Relaxed crystal structures

SbSI (Pnma), relaxed in r2SCAN:
{"group": "Pnma", "cell": {"a": 8.894, "b": 4.111, "c": 10.46}, "sites": [["Sb", "4c", 0.1076, 0.25, 0.1247], ["S", "4c", 0.8484, 0.25, 0.0401], ["I", "4c", 0.5149, 0.25, 0.8226]]}

SbSI (F-43m), relaxed in r2SCAN:
{"group": "F-43m", "cell": {"a": 11.997}, "sites": [["Sb", "16e", 0.1109, 0.1109, 0.1109], ["S", "16e", 0.8921, 0.8921, 0.8921], ["I", "16e", 0.3821, 0.3821, 0.3821]]}

SbSI (I-4), relaxed in r2SCAN:
{"group": "I-4", "cell": {"a": 8.492, "c": 11.987}, "sites": [["Sb", "8g", 0.0013, 0.2218, 0.111], ["S", "8g", 0.005, 0.2153, 0.8918], ["I", "8g", 0.2641, 0.5089, 0.1177]]}

SbSI (R3), relaxed in r2SCAN:
{"group": "R3", "cell": {"a": 8.707, "c": 21.464}, "sites": [["Sb", "3a", 0, 0, 0], ["Sb", "9b", 0.0371, 0.5108, 0.5268], ["S", "3a", 0, 0, 0.7972], ["S", "9b", 0.1545, 0.7628, 0.6029], ["I", "3a", 0, 0, 0.2763], ["I", "9b", 0.1144, 0.7526, 0.1141]]}

IrSbS (Pca21), relaxed in r2SCAN:
{"group": "Pca2_1", "cell": {"a": 6.079, "b": 6.066, "c": 6.079}, "sites": [["Ir", "4a", 0.9907, 0.2653, 0], ["Sb", "4a", 0.6194, 0.8655, 0.6166], ["S", "4a", 0.382, 0.6266, 0.3795]]}

SbSI (I41md), relaxed in r2SCAN:
{"group": "I4_1md", "cell": {"a": 8.634, "c": 11.674}, "sites": [["Sb", "8b", 0, 0.207, 0], ["S", "8b", 0, 0.2934, 0.2536], ["I", "8b", 0, 0.2624, 0.7489]]}

SbSI (P212121), relaxed in r2SCAN:
{"group": "P2_12_12_1", "cell": {"a": 7.408, "b": 11.116, "c": 5.55}, "sites": [["Sb", "4a", 0.9178, 0.0675, 0.2058], ["S", "4a", 0.8701, 0.034, 0.7689], ["I", "4a", 0.7944, 0.3101, 1.2287]]}

SbSI (Pnma), relaxed in r2SCAN:
{"group": "Pnma", "cell": {"a": 10.372, "b": 4.113, "c": 9.777}, "sites": [["Sb", "4c", 0.137, 0.25, 0.074], ["S", "4c", 0.0198, 0.25, 0.8532], ["I", "4c", 0.1741, 0.25, 0.4438]]}
